Relaxed structures from a DFT study of CH3CHCHC adsorbed on Si-terminated HfSi(210) (axes b < c < a)

They can include metastable forms and reference structures, such as a clean host or a free molecule. Learned potentials proposed many of the starting structures, and made any amorphous part.

A slab (C4H5Hf24Si24), relaxed in rev-vdW-DF2 with the first 20 atoms held:
57
Lattice="11.48 0 0 -4.7718 9.3161 0 0 0 22.5" pbc="T T F"
Si 0.788 1.233 6
Si 4.815 4.577 6
Si -1.598 5.891 6
Si 2.429 9.235 6
Hf 9.566 1.217 6.156
Hf 3.223 2.393 6.156
Hf 7.18 5.875 6.156
Hf 0.837 7.051 6.156
Hf 6.514 2.595 6.669
Hf 0.172 3.771 6.669
Hf 4.129 7.253 6.669
Hf -2.214 8.428 6.669
Si 4.923 0.411 6.825
Si 8.95 3.754 6.825
Si 2.537 5.069 6.825
Si 6.564 8.412 6.825
Si 2.329 3.303 8.543
Si 7.395 4.618 8.543
Si -0.057 7.961 8.543
Si 5.009 9.276 8.543
Hf 4.69 4.631 8.75
Hf 2.301 9.274 8.746
Hf 0.738 1.111 8.768
Hf -1.642 5.765 8.752
Hf 4.03 1.337 9.233
Hf 9.187 2.473 9.248
Hf 1.649 6.002 9.242
Si 6.453 2.531 9.338
Hf 6.784 7.141 9.262
Si 0.079 3.761 9.351
Si 4.062 7.195 9.383
Si -2.315 8.415 9.358
Hf 2.231 3.342 11.179
Si 4.933 3.291 11.247
Hf -0.122 8.011 11.178
Hf 4.971 9.221 11.17
Hf 7.366 4.554 11.273
Si -2.486 6.76 11.299
Si 2.56 8.001 11.35
Si -0.146 2.089 11.367
Hf 1.622 0.129 11.635
Hf 6.756 1.26 11.608
Hf -0.778 4.761 11.627
Hf 4.35 5.911 11.752
Si 4.016 1.203 12.058
Si 9.049 2.556 12.075
Si 1.594 5.868 12.057
Si 6.699 7.331 12.101
C 6.353 5.65 12.891
C 5.401 5.382 13.919
H 4.457 7.294 14.066
H 5.353 4.348 14.295
C 4.355 6.22 14.294
H 2.351 6.312 15.105
C 3.325 5.851 15.32
H 3.181 4.76 15.363
H 3.633 6.19 16.324

A slab (C4H5Hf24Si24), relaxed in rev-vdW-DF2 with the first 20 atoms held:
57
Lattice="11.48 0 0 -4.7718 9.3161 0 0 0 22.5" pbc="T T F"
Si 0.788 1.233 6
Si 4.815 4.577 6
Si -1.598 5.891 6
Si 2.429 9.235 6
Hf 9.566 1.217 6.156
Hf 3.223 2.393 6.156
Hf 7.18 5.875 6.156
Hf 0.837 7.051 6.156
Hf 6.514 2.595 6.669
Hf 0.172 3.771 6.669
Hf 4.129 7.253 6.669
Hf -2.214 8.428 6.669
Si 4.923 0.411 6.825
Si 8.95 3.754 6.825
Si 2.537 5.069 6.825
Si 6.564 8.412 6.825
Si 2.329 3.303 8.543
Si 7.395 4.618 8.543
Si -0.057 7.961 8.543
Si 5.009 9.276 8.543
Hf -1.648 5.764 8.749
Hf 0.742 1.111 8.766
Hf 4.68 4.62 8.758
Hf 2.29 9.278 8.759
Hf 1.646 5.997 9.218
Hf 4.04 1.338 9.253
Hf 9.179 2.485 9.259
Si 0.078 3.765 9.346
Hf 6.791 7.149 9.255
Si -2.31 8.422 9.348
Si 6.458 2.539 9.371
Si 4.068 7.188 9.35
Hf 2.237 3.392 11.188
Hf 7.382 4.556 11.188
Hf -0.145 8.046 11.235
Si 2.608 7.957 11.249
Hf 5.01 9.201 11.188
Si -0.135 2.104 11.342
Si 4.969 3.372 11.31
Si -2.532 6.749 11.333
Hf 1.558 0.089 11.614
Hf -0.78 4.763 11.625
Hf 4.357 5.915 11.634
Hf 6.77 1.263 11.735
Si 3.903 1.323 12.074
Si 9.074 2.584 12.066
Si 1.62 5.88 12.062
Si 6.65 7.205 12.077
C 5.095 0.091 12.879
C 6.033 0.351 13.923
H 5.817 2.469 14.09
C 6.453 1.608 14.336
H 1.83 8.802 14.302
H 8.109 2.727 15.156
H 8.206 0.97 15.421
C 7.517 1.825 15.368
H 7.064 1.96 16.366

A slab (C4H5Hf24Si24), relaxed in rev-vdW-DF2 with the first 20 atoms held:
57
Lattice="11.48 0 0 -4.7718 9.3161 0 0 0 22.5" pbc="T T F"
Si 0.788 1.233 6
Si 4.815 4.577 6
Si -1.598 5.891 6
Si 2.429 9.235 6
Hf 9.566 1.217 6.156
Hf 3.223 2.393 6.156
Hf 7.18 5.875 6.156
Hf 0.837 7.051 6.156
Hf 6.514 2.595 6.669
Hf 0.172 3.771 6.669
Hf 4.129 7.253 6.669
Hf -2.214 8.428 6.669
Si 4.923 0.411 6.825
Si 8.95 3.754 6.825
Si 2.537 5.069 6.825
Si 6.564 8.412 6.825
Si 2.329 3.303 8.543
Si 7.395 4.618 8.543
Si -0.057 7.961 8.543
Si 5.009 9.276 8.543
Hf 4.69 4.627 8.73
Hf 0.74 1.099 8.766
Hf -1.657 5.752 8.757
Hf 2.3 9.275 8.76
Hf 4.025 1.328 9.229
Hf 9.191 2.492 9.239
Hf 1.648 6.008 9.24
Hf 6.795 7.144 9.229
Si 4.068 7.189 9.345
Si -2.309 8.414 9.341
Si 6.454 2.518 9.366
Si 0.09 3.767 9.352
Si 4.897 3.321 11.222
Hf 2.246 3.35 11.178
Hf -0.135 8.019 11.179
Hf 5.031 9.132 11.188
Si -0.071 2.052 11.307
Hf 7.374 4.432 11.335
Si -2.543 6.763 11.251
Si 2.578 8.008 11.365
Hf 1.602 0.06 11.636
Hf 4.35 5.905 11.606
Hf 6.723 1.286 11.674
Hf -0.784 4.742 11.698
Si 9.158 2.363 12.005
Si 3.981 1.213 12.056
Si 1.635 5.873 12.068
Si 6.67 7.166 12.056
C 9.118 4.018 12.971
H 7.133 2.217 13.725
C 6.824 3.302 13.672
C 7.937 4.194 13.716
H 4.704 3.108 14.163
H 7.811 5.115 14.304
C 5.612 3.612 14.519
H 5.421 4.698 14.53
H 5.779 3.294 15.563

A slab (C4H5Hf24Si24), relaxed in rev-vdW-DF2 with the first 20 atoms held:
57
Lattice="11.48 0 0 -4.7718 9.3161 0 0 0 22.5" pbc="T T F"
Si 0.788 1.233 6
Si 4.815 4.577 6
Si -1.598 5.891 6
Si 2.429 9.235 6
Hf 9.566 1.217 6.156
Hf 3.223 2.393 6.156
Hf 7.18 5.875 6.156
Hf 0.837 7.051 6.156
Hf 6.514 2.595 6.669
Hf 0.172 3.771 6.669
Hf 4.129 7.253 6.669
Hf -2.214 8.428 6.669
Si 4.923 0.411 6.825
Si 8.95 3.754 6.825
Si 2.537 5.069 6.825
Si 6.564 8.412 6.825
Si 2.329 3.303 8.543
Si 7.395 4.618 8.543
Si -0.057 7.961 8.543
Si 5.009 9.276 8.543
Hf 2.297 9.284 8.739
Hf 0.738 1.108 8.755
Hf 4.688 4.612 8.755
Hf -1.636 5.768 8.754
Hf 4.021 1.345 9.229
Hf 9.171 2.481 9.244
Hf 6.797 7.152 9.249
Hf 1.637 5.986 9.258
Si 4.067 7.178 9.345
Si -2.302 8.422 9.343
Si 6.449 2.523 9.366
Si 0.074 3.754 9.362
Hf 2.25 3.317 11.158
Hf 7.38 4.525 11.189
Si 2.635 7.964 11.216
Hf 5.017 9.194 11.182
Si -2.568 6.75 11.266
Hf -0.115 7.992 11.31
Si -0.138 2.073 11.36
Si 4.971 3.324 11.359
Hf 1.6 0.089 11.618
Hf 6.743 1.214 11.633
Hf 4.42 5.904 11.62
Hf -0.77 4.766 11.705
Si 3.954 1.24 12.004
Si 9.03 2.532 12.064
Si 1.766 5.814 12.117
Si 6.674 7.216 12.072
C 0.128 6.31 12.926
C -0.054 7.439 13.783
H 1.943 8.182 13.813
C 0.898 8.419 14.041
H -1.054 7.592 14.22
H 5.984 1.161 14.689
C 5.437 0.248 14.981
H 4.371 0.508 15.055
H 1.029 9.298 15.99

A slab (C4H5Hf24Si24), relaxed in rev-vdW-DF2 with the first 20 atoms held:
57
Lattice="11.48 0 0 -4.7718 9.3161 0 0 0 22.5" pbc="T T F"
Si 0.788 1.233 6
Si 4.815 4.577 6
Si -1.598 5.891 6
Si 2.429 9.235 6
Hf 9.566 1.217 6.156
Hf 3.223 2.393 6.156
Hf 7.18 5.875 6.156
Hf 0.837 7.051 6.156
Hf 6.514 2.595 6.669
Hf 0.172 3.771 6.669
Hf 4.129 7.253 6.669
Hf -2.214 8.428 6.669
Si 4.923 0.411 6.825
Si 8.95 3.754 6.825
Si 2.537 5.069 6.825
Si 6.564 8.412 6.825
Si 2.329 3.303 8.543
Si 7.395 4.618 8.543
Si -0.057 7.961 8.543
Si 5.009 9.276 8.543
Hf 4.69 4.632 8.747
Hf 2.301 9.274 8.745
Hf 0.738 1.11 8.768
Hf -1.641 5.764 8.751
Hf 4.031 1.338 9.234
Hf 9.188 2.474 9.249
Hf 1.65 6.002 9.245
Si 6.454 2.531 9.338
Hf 6.785 7.139 9.262
Si 0.08 3.761 9.352
Si 4.064 7.193 9.385
Si -2.314 8.414 9.357
Hf 2.231 3.342 11.178
Si 4.933 3.293 11.24
Hf -0.119 8.012 11.178
Hf 4.972 9.222 11.171
Hf 7.365 4.557 11.276
Si -2.482 6.759 11.296
Si 2.563 8.002 11.344
Si -0.146 2.089 11.37
Hf 1.625 0.132 11.632
Hf 6.755 1.26 11.607
Hf -0.776 4.761 11.628
Hf 4.349 5.91 11.757
Si 4.018 1.204 12.057
Si 9.047 2.558 12.074
Si 1.596 5.871 12.069
Si 6.712 7.331 12.096
C 6.355 5.675 12.907
C 5.374 5.35 13.89
H 5.271 4.277 14.114
H 5.137 8.165 14.112
C 4.329 6.145 14.376
H 3.387 8.104 14.451
C 4.354 7.623 14.664
H 3.563 5.6 14.938
H 4.559 7.771 15.741
